Relaxed surfaces of La3Si2O (C2/c)

Miller indices refer to the conventional cell with roughly a = 12.3 Å, b = 6.3 Å, c = 8.0 Å, beta = 101.3°. A slab's termination, or an adsorbate's site, needn't be the most stable one. Unless it was free, the lattice is the bulk crystal's, which may come from another functional.

A (110) slab (12 La, 4 O and 8 Si atoms), relaxed in RPBE with the first 10 atoms held:
24
Lattice="6.9468 0 0 -1.3814 8.0432 0 0 0 26.3945" pbc="T T F"
La 2.253 2.457 10.936
La -1.052 7.166 11.768
Si 4.412 0.483 12.092
O 1.225 2.28 12.94
La 5.971 3.039 12.967
La 2.471 5.498 13.428
O 0.27 6.257 13.454
Si 5.411 0.011 14.302
La 2.547 1.371 14.627
La -0.758 6.08 15.459
La 5.487 6.176 8.025
O 3.725 7.491 8.276
Si 1.35 0.442 8.971
La 5.558 1.643 9.135
La 2.179 6.579 9.714
Si -0.098 4.396 10.208
Si 4.465 4.598 10.582
Si 3.977 3.939 15.812
Si 1.593 4.142 16.187
La 6.263 1.959 16.681
La 2.884 6.894 17.26
Si 1.527 0.052 17.424
O 4.717 1.046 18.118
La 2.955 2.361 18.369

A (110) slab with N added as an adsorbate (12 La, 1 N, 4 O and 8 Si atoms), relaxed in RPBE with the first 16 atoms held:
25
Lattice="6.9468 0 0 -1.3814 8.0432 0 0 0 26.3945" pbc="T T F"
La 5.487 6.176 6.775
O 3.725 7.491 7.026
Si 1.35 0.442 7.721
La 5.558 1.643 7.885
La 2.179 6.579 8.464
Si -0.098 4.396 8.958
Si 4.465 4.598 9.332
La 2.253 2.457 9.686
La -1.052 7.166 10.518
Si 4.412 0.483 10.842
O 1.225 2.28 11.69
La 5.971 3.039 11.717
La 2.471 5.498 12.178
O 0.27 6.257 12.204
Si 5.411 0.011 13.052
La 2.547 1.371 13.377
La -0.714 6.028 14.348
Si 3.977 3.926 14.513
Si 1.591 4.062 14.897
La 6.213 1.806 15.537
La 3.019 6.859 16.104
N 5.27 7.472 16.079
Si -0.007 7.965 16.523
O 4.414 1.138 16.85
La 2.766 2.435 17.193

A (110) slab with N added as an adsorbate (12 La, 1 N, 4 O and 8 Si atoms), relaxed in RPBE with the first 16 atoms held:
25
Lattice="6.9468 0 0 -1.3814 8.0432 0 0 0 26.3945" pbc="T T F"
La 5.487 6.176 6.775
O 3.725 7.491 7.026
Si 1.35 0.442 7.721
La 5.558 1.643 7.885
La 2.179 6.579 8.464
Si -0.098 4.396 8.958
Si 4.465 4.598 9.332
La 2.253 2.457 9.686
La -1.052 7.166 10.518
Si 4.412 0.483 10.842
O 1.225 2.28 11.69
La 5.971 3.039 11.717
La 2.471 5.498 12.178
O 0.27 6.257 12.204
Si 5.411 0.011 13.052
La 2.547 1.371 13.377
La -0.742 6.036 14.255
Si 3.999 3.899 14.502
Si 1.62 4.207 14.782
La 6.313 2.105 15.666
La 2.852 6.969 16.114
Si 1.495 0.037 16.171
N 1.063 3.681 16.37
O 4.665 1.006 16.895
La 2.844 2.462 17.196

A (110) slab with N added as an adsorbate (12 La, 1 N, 4 O and 8 Si atoms), relaxed in RPBE with the first 16 atoms held:
25
Lattice="6.9468 0 0 -1.3814 8.0432 0 0 0 26.3945" pbc="T T F"
La 5.487 6.176 6.775
O 3.725 7.491 7.026
Si 1.35 0.442 7.721
La 5.558 1.643 7.885
La 2.179 6.579 8.464
Si -0.098 4.396 8.958
Si 4.465 4.598 9.332
La 2.253 2.457 9.686
La -1.052 7.166 10.518
Si 4.412 0.483 10.842
O 1.225 2.28 11.69
La 5.971 3.039 11.717
La 2.471 5.498 12.178
O 0.27 6.257 12.204
Si 5.411 0.011 13.052
La 2.547 1.371 13.377
La -0.683 6.138 14.361
Si 4.018 3.893 14.552
Si 1.606 4.134 14.897
N 1.948 0.322 15.429
La 6.362 1.754 15.525
La 2.669 6.924 16.064
O 4.651 1.005 16.899
La 2.791 2.158 17.014
Si -0.217 7.689 16.981

A (110) slab (12 La, 4 O and 8 Si atoms), relaxed in RPBE with the first 16 atoms held:
24
Lattice="6.9468 0 0 -1.3814 8.0432 0 0 0 26.3945" pbc="T T F"
La 5.487 6.176 6.775
O 3.725 7.491 7.026
Si 1.35 0.442 7.721
La 5.558 1.643 7.885
La 2.179 6.579 8.464
Si -0.098 4.396 8.958
Si 4.465 4.598 9.332
La 2.253 2.457 9.686
La -1.052 7.166 10.518
Si 4.412 0.483 10.842
O 1.225 2.28 11.69
La 5.971 3.039 11.717
La 2.471 5.498 12.178
O 0.27 6.257 12.204
Si 5.411 0.011 13.052
La 2.547 1.371 13.377
La -0.71 6.019 14.266
Si 4.004 3.92 14.562
Si 1.625 4.12 14.94
La 6.289 1.93 15.426
La 2.913 6.879 16.002
Si 1.555 0.032 16.188
O 4.743 1.033 16.872
La 2.986 2.345 17.124

A (111) slab (12 La, 4 O and 8 Si atoms), relaxed in RPBE with the first 10 atoms held:
24
Lattice="6.9468 0 0 1.4954 10.2144 0 0 0 23.68" pbc="T T F"
La 2.119 8.872 10.309
Si 5.411 0.942 10.426
O 1.225 3.587 10.534
La 5.971 4.206 10.972
La 2.547 1.901 11.444
La 5.895 8.314 12.236
La 2.471 6.008 12.708
O 7.217 6.628 13.146
Si 3.031 9.273 13.254
La 6.323 1.343 13.371
La 0.435 1.832 8.349
La 5.359 9.496 8.442
O 1.704 0.043 8.79
Si 4.37 2.467 8.846
La 2.342 4.899 8.97
Si 6.795 6.828 9.43
Si 4.424 6.852 10.036
Si 4.018 3.362 13.644
Si 1.647 3.386 14.25
La 6.1 5.315 14.71
Si 4.072 7.748 14.834
O 6.739 10.171 14.89
La 3.083 0.719 15.238
La 8.007 8.383 15.331

A (111) slab with N added as an adsorbate (12 La, 1 N, 4 O and 8 Si atoms), relaxed in RPBE with the first 13 atoms held:
25
Lattice="6.9468 0 0 1.4954 10.2144 0 0 0 23.68" pbc="T T F"
La 0.435 1.832 7.099
La 5.359 9.496 7.192
O 1.704 0.043 7.54
Si 4.37 2.467 7.596
La 2.342 4.899 7.72
Si 6.795 6.828 8.18
Si 4.424 6.852 8.786
La 2.119 8.872 9.059
Si 5.411 0.942 9.176
O 1.225 3.587 9.284
La 5.971 4.206 9.722
La 2.547 1.901 10.194
La 5.895 8.314 10.986
La 2.331 5.991 11.478
Si 3.026 9.141 11.82
Si 4.044 3.526 12.246
O 7.095 6.611 12.257
La 6.329 1.353 12.609
Si 1.741 3.335 12.929
O 6.442 9.803 12.965
Si 3.9 7.628 13.509
La 5.956 5.367 13.631
La 2.618 0.585 14.138
La 7.919 8.589 14.276
N 0.426 0.314 14.52

A (111) slab with N added as an adsorbate (12 La, 1 N, 4 O and 8 Si atoms), relaxed in RPBE with the first 13 atoms held:
25
Lattice="6.9468 0 0 1.4954 10.2144 0 0 0 23.68" pbc="T T F"
La 0.435 1.832 7.099
La 5.359 9.496 7.192
O 1.704 0.043 7.54
Si 4.37 2.467 7.596
La 2.342 4.899 7.72
Si 6.795 6.828 8.18
Si 4.424 6.852 8.786
La 2.119 8.872 9.059
Si 5.411 0.942 9.176
O 1.225 3.587 9.284
La 5.971 4.206 9.722
La 2.547 1.901 10.194
La 5.895 8.314 10.986
La 2.441 6.106 11.537
Si 3.131 9.462 12.032
La 6.33 1.487 12.274
Si 3.958 3.512 12.253
O 7.359 6.897 12.556
Si 1.611 3.497 12.895
Si 4.061 7.821 13.587
N 4.943 2.996 13.68
La 5.907 5.166 13.715
O 6.783 10.192 13.669
La 3.319 1.104 14.07
La 8.005 8.389 14.144

A (111) slab with N added as an adsorbate (12 La, 1 N, 4 O and 8 Si atoms), relaxed in RPBE with the first 13 atoms held:
25
Lattice="6.9468 0 0 1.4954 10.2144 0 0 0 23.68" pbc="T T F"
La 0.435 1.832 7.099
La 5.359 9.496 7.192
O 1.704 0.043 7.54
Si 4.37 2.467 7.596
La 2.342 4.899 7.72
Si 6.795 6.828 8.18
Si 4.424 6.852 8.786
La 2.119 8.872 9.059
Si 5.411 0.942 9.176
O 1.225 3.587 9.284
La 5.971 4.206 9.722
La 2.547 1.901 10.194
La 5.895 8.314 10.986
La 2.427 6.034 11.566
Si 3.064 9.339 11.845
La 6.338 1.382 12.23
Si 4.037 3.469 12.336
O 7.237 6.75 12.384
Si 1.687 3.407 13.027
La 6.115 5.295 13.631
Si 4.027 7.837 13.651
O 5.311 0.081 13.774
La 3.024 0.566 14.176
La 8.169 8.479 14.284
N 3.364 8.925 14.95

A (111) slab with N added as an adsorbate (12 La, 1 N, 4 O and 8 Si atoms), relaxed in RPBE with the first 13 atoms held:
25
Lattice="6.9468 0 0 1.4954 10.2144 0 0 0 23.68" pbc="T T F"
La 0.435 1.832 7.099
La 5.359 9.496 7.192
O 1.704 0.043 7.54
Si 4.37 2.467 7.596
La 2.342 4.899 7.72
Si 6.795 6.828 8.18
Si 4.424 6.852 8.786
La 2.119 8.872 9.059
Si 5.411 0.942 9.176
O 1.225 3.587 9.284
La 5.971 4.206 9.722
La 2.547 1.901 10.194
La 5.895 8.314 10.986
La 2.306 5.936 11.576
Si 3.046 9.461 11.922
N 7.251 3.961 12.094
La 6.337 1.551 12.22
Si 3.876 3.411 12.41
O 7.356 7.01 12.612
Si 1.613 3.396 13.255
Si 4.021 7.867 13.517
La 6.029 5.283 13.568
O 5.315 0.187 13.844
La 3.113 0.741 14.045
La 8.038 8.53 14.166

A (111) slab (12 La, 4 O and 8 Si atoms), relaxed in RPBE with the first 13 atoms held:
24
Lattice="6.9468 0 0 1.4954 10.2144 0 0 0 23.68" pbc="T T F"
La 0.435 1.832 7.099
La 5.359 9.496 7.192
O 1.704 0.043 7.54
Si 4.37 2.467 7.596
La 2.342 4.899 7.72
Si 6.795 6.828 8.18
Si 4.424 6.852 8.786
La 2.119 8.872 9.059
Si 5.411 0.942 9.176
O 1.225 3.587 9.284
La 5.971 4.206 9.722
La 2.547 1.901 10.194
La 5.895 8.314 10.986
La 2.509 6.042 11.568
Si 3.08 9.414 11.948
La 6.36 1.44 12.2
Si 4.029 3.416 12.376
O 7.387 6.885 12.541
Si 1.664 3.443 13.03
La 6.069 5.354 13.624
Si 4.091 7.877 13.587
O 5.336 0.146 13.815
La 3.136 0.794 14.016
La 8.039 8.487 14.147

A (111) slab (18 La, 6 O and 12 Si atoms), relaxed in r2SCAN with the first 12 atoms held:
36
Lattice="6.8891 0 0 1.4124 10.1126 0 0 0 27.8763" pbc="T T F"
La 5.811 8.258 12.178
La 2.386 5.919 12.575
O 7.099 6.545 13.054
Si 2.931 9.168 13.17
La 6.256 1.322 13.262
Si 3.904 3.345 13.657
Si 1.537 3.27 14.219
La 6.074 5.293 14.615
Si 3.922 7.56 14.706
O 5.231 0.069 14.823
La 3.055 0.695 15.301
La 7.932 8.47 15.698
La 0.432 1.757 8.203
La 5.27 9.408 8.406
La 2.355 4.83 8.687
Si 4.408 2.444 8.785
O 1.832 0.198 9.122
Si 6.669 6.754 9.363
O 1.105 3.347 9.877
Si 4.331 6.754 9.995
La 2.008 8.721 10.21
Si 5.357 0.903 10.399
La 5.936 4.168 10.832
La 2.502 1.816 11.235
La 2.939 4.799 16.641
La 6.394 2.447 17.044
Si 6.973 5.712 17.477
La 4.846 8.006 17.666
Si 2.522 9.973 17.882
O 4.336 3.268 17.999
Si 7.073 9.973 18.513
O 3.609 6.417 18.754
Si 1.034 4.171 19.091
La 3.086 1.785 19.189
La 1.583 7.319 19.471
La 5.009 4.858 19.673

A (31-2) slab (24 La, 8 O and 16 Si atoms), relaxed in r2SCAN with the first 22 atoms held:
48
Lattice="9.6102 0 0 0.2005 11.2357 0 0 0 26.6233" pbc="T T F"
La 1.16 8.142 11.219
Si 7.805 8.987 11.512
La 0.429 4.533 11.639
Si 2.72 10.951 11.57
La 6.309 3.655 11.828
La 9.252 0.784 11.983
Si 3.432 4.724 12.241
La 5.723 11.141 12.172
Si 7.956 6.688 12.299
La 4.991 7.533 12.592
O 6.257 1.777 13.179
O 1.745 7.887 13.444
La 3.01 2.131 14.031
Si 9.655 2.976 14.324
Si 4.57 4.94 14.382
La 2.479 9.758 14.451
La 8.36 8.88 14.64
La 1.692 6.009 14.795
La 7.573 5.13 14.984
Si 0.196 0.677 15.111
Si 5.482 9.949 15.053
La 6.841 1.522 15.404
O 6.501 8.777 8.225
La 8.703 2.922 8.633
La 8.194 10.196 8.693
Si 5.731 3.656 8.78
Si 0.461 5.757 8.946
La 4.485 9.598 9.054
La 3.514 5.648 9.33
La 7.107 6.773 9.285
Si 6.09 1.296 9.391
Si 1.477 11.013 9.508
La 3.211 2.187 9.877
O 4.451 7.597 10.117
O 8.765 2.842 10.836
O 8.847 6.822 15.787
O 3.551 2.067 16.507
La 4.79 7.477 16.746
Si 6.724 9.886 17.116
Si 1.911 8.368 17.232
La 0.894 2.891 17.338
La 4.487 4.015 17.293
La 3.517 0.066 17.57
Si 7.54 3.906 17.678
Si 2.271 6.008 17.843
La 9.618 10.704 17.931
La 8.909 6.742 17.99
O 1.501 0.887 18.398

A (110) slab (12 La, 4 O and 8 Si atoms), relaxed in r2SCAN with the first 8 atoms held:
24
Lattice="6.8891 0 0 -1.448 7.9216 0 0 0 26.3541" pbc="T T F"
La -1.078 7.126 11.766
Si 4.379 0.51 12.093
O 1.203 2.266 12.915
La 5.916 3.052 12.97
La 2.386 5.392 13.384
O 0.21 6.178 13.439
Si 5.37 0.013 14.261
La 2.491 1.318 14.588
La 5.377 6.123 8.022
O 3.633 7.427 8.288
Si 1.352 0.511 8.923
La 5.477 1.682 9.124
La 2.088 6.535 9.713
Si -0.158 4.396 10.235
Si 4.386 4.603 10.601
La 2.182 2.519 10.87
La -0.769 5.926 15.485
Si 3.916 3.842 15.753
Si 1.57 4.048 16.119
La 6.213 1.91 16.641
La 2.825 6.762 17.231
Si 1.508 0.012 17.431
O 4.669 1.018 18.066
La 2.924 2.321 18.332

A (100) slab (12 La, 4 O and 8 Si atoms), relaxed in r2SCAN with the first 8 atoms held:
24
Lattice="6.2778 0 0 0 8.0528 0 0 0 25.9054" pbc="T T F"
Si 2.325 0.953 11.717
Si 3.953 4.98 11.717
La 5.598 2.088 12.079
La 0.68 6.114 12.079
O 0.295 3.252 13.826
La 2.544 3.252 13.826
La 3.734 7.278 13.826
O 5.983 7.278 13.826
La 5.713 1.972 7.802
La 0.565 5.999 7.802
O 3.749 1.524 8.357
O 2.529 5.551 8.357
La 2.584 3.25 9.483
La 3.694 7.276 9.483
Si 0.743 0.295 9.919
Si 5.535 4.321 9.919
La 0.659 0.339 15.633
La 5.619 4.366 15.633
Si 3.834 1.479 15.961
Si 2.444 5.505 15.961
Si 5.25 2.138 17.769
Si 1.028 6.164 17.769
La 2.155 3.261 17.976
La 4.123 7.288 17.976

A (312) slab (30 La, 10 O and 20 Si atoms), relaxed in r2SCAN with the first 24 atoms held:
60
Lattice="11.2375 0 0 -1.6039 11.388 0 0 0 27.2798" pbc="T T F"
Si 8.953 4.084 11.424
La 10.517 1.377 11.492
La 1.472 8.059 11.636
Si -1.127 9.885 11.726
La 6.754 1.83 12.149
O 8.633 0.492 12.342
O 1.717 5.953 12.565
La 3.596 4.616 12.758
Si 9.873 7.948 13.181
La 7.274 9.775 13.272
La -0.167 5.068 13.415
Si 1.397 2.361 13.484
Si 3.692 1.613 13.796
La 3.653 10.294 13.865
La 7.449 5.587 14.008
Si 4.849 7.414 14.099
La -0.111 10.746 14.522
O 1.768 9.409 14.715
O 7.694 3.482 14.938
La 9.573 2.144 15.131
Si 4.613 5.477 15.554
La 2.013 7.303 15.644
La 5.81 2.597 15.788
Si 5.77 11.278 15.856
La 2.935 9.587 8.245
Si 10.695 1.462 8.592
La -0.822 10.074 8.559
La 8.191 3.011 8.733
O 1.179 10.804 8.82
Si 0.419 7.201 8.894
La 4.571 4.005 8.975
Si 2.744 6.608 9.084
Si 5.918 0.988 9.279
La 6.861 10.634 9.728
La 0.899 4.307 9.909
O 2.983 3.24 10.285
La 8.884 7.108 10.479
La 2.998 0.907 10.73
Si 4.013 10.493 10.849
O 7.052 8.654 10.899
Si 6.657 4.833 10.959
La 5.095 7.525 10.983
La 9.627 7.837 16.297
Si 8.066 10.529 16.321
Si -0.528 4.869 16.431
O 7.671 6.708 16.381
La 2.092 3.067 16.55
La 5.838 8.254 16.8
O 2.107 0.734 16.995
La 2.586 11.055 17.37
La 7.862 4.728 17.552
Si 10.409 2.986 18.001
Si 0.742 8.754 18.196
La -1.086 11.357 18.304
Si 3.066 8.161 18.386
La 8.135 0.963 18.547
O 2.307 4.558 18.46
Si 5.631 2.513 18.688
La 4.307 5.288 18.721
La 0.55 5.775 19.035

A (021) slab (24 La, 8 O and 16 Si atoms), relaxed in r2SCAN with the first 22 atoms held:
48
Lattice="9.6102 0 0 3.8598 10.8333 0 0 0 26.3962" pbc="T T F"
Si 11.996 6.727 11.038
Si 8.61 4.008 11.092
La 6.357 10.416 11.351
La 5.795 2.255 11.546
La 8.993 7.076 11.563
La 1.965 3.706 11.933
La 12.237 9.718 11.916
La 5.264 6.378 12.129
Si 8.761 1.953 12.388
Si 9.234 10.068 12.442
O 5.211 4.147 12.743
O 8.259 6.686 13.653
Si 4.236 0.766 13.954
Si 4.709 8.881 14.008
La 8.206 4.455 14.267
La 1.233 1.115 14.48
La 11.505 7.127 14.463
La 4.477 3.757 14.833
La 7.675 8.579 14.85
La 7.113 0.417 15.045
Si 4.86 6.825 15.304
Si 1.474 4.107 15.359
O 11.03 7.875 7.884
Si 6.15 1.892 8.434
Si 6.424 9.938 8.405
La 10.485 5.824 8.52
La 3.203 2.093 8.551
La 3.691 8.239 8.573
La 6.532 4.837 8.748
La 9.789 9.651 8.868
La 8.936 1.453 9.244
Si 6.856 7.873 9.536
O 12.18 10.061 9.536
Si 3.617 5.187 9.563
O 2.863 1.869 10.736
O 10.607 8.964 15.66
Si 9.853 5.647 16.833
O 1.29 0.772 16.86
Si 6.614 2.96 16.86
La 4.534 9.38 17.153
La 3.681 1.183 17.528
La 6.938 5.996 17.648
La 9.779 2.595 17.823
La 10.267 8.741 17.845
La 2.985 5.01 17.876
Si 7.046 0.896 17.992
Si 7.32 8.942 17.962
O 2.44 2.958 18.512

A (11-2) slab (24 La, 8 O and 16 Si atoms), relaxed in r2SCAN with the first 16 atoms held:
48
Lattice="6.8891 0 0 -0.2797 13.0805 0 0 0 28.8034" pbc="T T F"
O 2.371 7.519 12.558
Si 5.073 10.717 12.687
Si 2.705 11.28 12.747
O 5.686 1.398 12.875
La 0.973 0.938 13.515
Si 5.548 5.896 13.62
La 4.662 2.995 14.082
La 3.659 8.443 14.245
La 1.538 4.931 14.559
La 0.535 10.38 14.721
Si 6.538 7.479 15.183
La 4.223 12.437 15.288
O 6.4 11.977 15.928
Si 2.492 2.094 16.057
Si 0.124 2.658 16.116
O 2.826 5.856 16.245
La 6.478 1.11 8.032
La 0.105 8.897 8.084
Si 5.186 11.442 8.631
La 3.109 3.513 8.812
O 5.056 2.346 9.24
Si 0.941 6.138 9.391
Si 5.508 6.678 9.415
O 1.239 9.601 9.836
Si 1.489 1.488 10.325
La 3.577 9.402 10.254
La 0.44 11.581 10.721
La 6.435 3.854 10.824
La 4.42 0.5 11.085
La 3.341 5.893 11.34
Si 2.459 3.073 11.87
La 0.221 7.983 11.886
La 4.976 5.392 16.917
Si 2.738 10.302 16.934
La 1.856 7.481 17.463
La 0.777 12.875 17.718
La 5.652 9.521 17.98
La 4.757 1.793 18.083
La 1.62 3.972 18.55
Si 3.707 11.887 18.478
O 3.958 3.774 18.967
Si 6.578 6.697 19.388
Si 4.256 7.237 19.412
O 0.141 11.029 19.564
La 2.088 9.862 19.991
Si 0.011 1.932 20.172
La 5.092 4.478 20.719
La 5.608 12.265 20.771

A (310) slab (24 La, 8 O and 16 Si atoms), relaxed in r2SCAN with the first 18 atoms held:
48
Lattice="8.0528 0 0 1.2388 11.169 0 0 0 28.8257" pbc="T T F"
La 4.875 1.134 12.144
La 6.04 4.791 12.405
La 7.204 8.306 12.575
La 0.849 2.28 12.875
La 2.013 5.794 13.045
La 3.178 9.451 13.306
Si 8.338 11.034 13.885
Si 3.741 3.473 14.065
O 2.013 7.69 14.254
O 6.04 8.188 14.572
Si 3.073 1.237 14.76
Si 7.767 4.845 14.941
La 4.875 6.427 15.52
La 6.04 10.084 15.781
La 5.965 2.43 15.951
La 0.849 7.573 16.251
La 2.013 11.087 16.421
La 1.939 3.575 16.682
Si 0.839 5.365 8.393
O 7.807 8.577 8.418
La 6.32 6.964 8.752
Si 4.568 2.109 8.937
La 7.243 10.659 8.884
La 1.86 8.103 9.445
La 2.101 0.532 9.512
La 7.398 2.954 9.581
La 2.969 4.253 10.082
Si 4.946 9.341 10.594
O 1.574 2.437 10.663
Si 8.281 5.85 10.653
Si 4.301 7.142 11.349
Si 8.99 10.666 11.487
O 6.72 2.735 11.829
O 8.147 1.975 16.997
Si 7.115 5.213 17.339
Si 3.751 8.736 17.476
O 5.24 2.273 18.163
Si 3.107 6.538 18.232
Si 7.825 10.028 18.173
La 3.845 0.457 18.744
La 7.469 1.755 19.245
La 4.713 4.178 19.314
La 6.192 7.776 19.381
Si 2.246 2.601 19.889
La 0.81 5.22 19.941
La 1.733 8.915 20.074
O 8.299 7.302 20.408
Si 7.214 10.514 20.432

A (113) slab (30 La, 10 O and 20 Si atoms), relaxed in r2SCAN with the first 22 atoms held:
60
Lattice="6.8891 0 0 0.2441 19.2007 0 0 0 27.8299" pbc="T T F"
Si 1.341 6.578 11.939
Si 3.229 17.082 11.853
O 1.658 1.329 12.301
La 0.37 3.252 12.299
La 5.088 10.686 12.411
La 0.877 18.705 13.124
La 5.351 6.938 13.236
O 4.063 8.861 13.233
Si 4.379 3.613 13.596
Si 2.736 12.309 13.682
La 1.887 9.202 13.943
La 1.218 15.094 13.886
Si 0.369 11.987 14.148
Si 5.37 1.483 14.234
O 5.93 15.435 14.597
La 4.643 17.358 14.594
La 2.227 5.591 14.706
La 4.906 13.609 15.419
La 2.491 1.843 15.531
O 1.203 3.766 15.529
Si 1.763 17.718 15.891
Si 6.765 7.214 15.977
La 3.636 1.951 7.842
O 3.003 0.136 8.916
La 4.187 17.192 8.856
Si 1.265 3.26 9.103
Si 3.285 13.948 9.253
La 6.729 6.082 9.438
La 0.74 0.386 9.686
Si 5.789 2.951 9.654
Si 4.273 11.966 9.916
La 1.089 15.777 10.009
O 4.647 6.588 10.269
La 3.402 8.476 10.432
La 3.488 4.657 10.762
La 1.302 12.163 10.966
Si 0.394 8.696 11.193
Si 5.608 17.414 11.414
La 3.881 1.008 11.538
O 0.371 14.264 11.493
La 4.926 14.373 11.848
La 5.068 9.923 15.982
La 5.869 4.087 16.291
O 2.734 10.032 16.337
Si 4.386 6.882 16.416
Si 2.71 15.6 16.637
La 1.803 12.133 16.864
La 6.261 0.438 17.068
La 6.591 15.819 17.398
O 5.347 17.707 17.561
La 2.016 8.518 17.821
Si 5.72 12.33 17.914
La 2.121 4.709 18.144
Si 3.961 2.144 18.176
La 3.265 18.214 18.392
Si 6.708 10.347 18.577
Si 1.596 1.835 18.727
O 6.747 4.959 18.914
La 5.806 7.104 18.974
La 6.113 3.144 19.988

A (100) slab (12 La, 4 O and 8 Si atoms), relaxed in r2SCAN with the first 12 atoms held:
24
Lattice="6.2778 0 0 0 8.0528 0 0 0 27.652" pbc="T T F"
Si 2.325 0.953 11.717
Si 3.953 4.98 11.717
La 5.598 2.088 12.079
La 0.68 6.114 12.079
O 0.295 3.252 13.826
La 2.544 3.252 13.826
La 3.734 7.278 13.826
O 5.983 7.278 13.826
La 0.68 0.39 15.573
La 5.598 4.416 15.573
Si 3.953 1.524 15.935
Si 2.325 5.551 15.935
La 0.509 6.205 7.952
O 2.413 5.44 8.389
La 2.407 3.348 9.584
La 3.706 7.073 9.659
Si 0.879 0.33 9.869
Si 5.5 4.361 9.935
Si 0.778 6.169 17.717
Si 5.398 2.148 17.783
La 2.572 3.457 17.993
La 3.871 7.182 18.068
O 3.865 5.09 19.263
La 5.768 4.325 19.7

A (112) slab (24 La, 8 O and 16 Si atoms), relaxed in r2SCAN with the first 20 atoms held:
48
Lattice="6.8891 0 0 -2.6163 14.2911 0 0 0 27.3916" pbc="T T F"
La 3.834 0.418 11.653
Si 2.736 11.928 11.898
La 0.37 2.766 11.987
O 4.063 8.452 12.009
O 1.658 0.868 12.299
La 5.351 6.555 12.32
Si 0.369 11.684 12.41
La 1.887 8.903 12.655
Si 4.379 3.33 13.209
La -1.983 13.49 13.404
La 2.227 5.461 13.988
Si 5.37 1.33 14.182
La -1.643 10.049 14.737
Si -0.124 7.267 14.982
O 1.203 3.792 15.093
La 1.782 12.397 15.071
La 2.491 1.894 15.404
O 3.07 10.499 15.383
Si 4.397 7.024 15.494
La 5.916 4.242 15.739
La 3.629 0.742 7.803
Si 4.036 11.006 8.351
La -0.133 5.116 8.739
Si 1.268 2.276 8.854
O 0.438 13.487 9.199
La 3.453 7.686 9.341
La 1.277 11.227 9.34
Si 5.791 2.043 9.409
O 4.693 5.759 9.508
La -1.942 13.637 9.663
Si 0.425 8.019 10.049
La 3.49 3.928 10.245
La -1.774 10.216 10.94
Si 1.383 6.064 11.101
Si -1.139 12.888 16.291
La 2.018 8.735 16.452
La 6.26 0.732 17.146
Si -0.181 10.932 17.342
La 2.186 5.315 17.728
O 2.441 13.192 17.884
Si 3.959 2.617 17.983
La -1.033 7.725 18.051
La 3.68 11.265 18.051
O -0.194 5.465 18.193
Si 1.593 2.384 18.538
La 0.377 13.836 18.652
Si 3.097 7.945 19.04
La 6.121 3.918 19.588
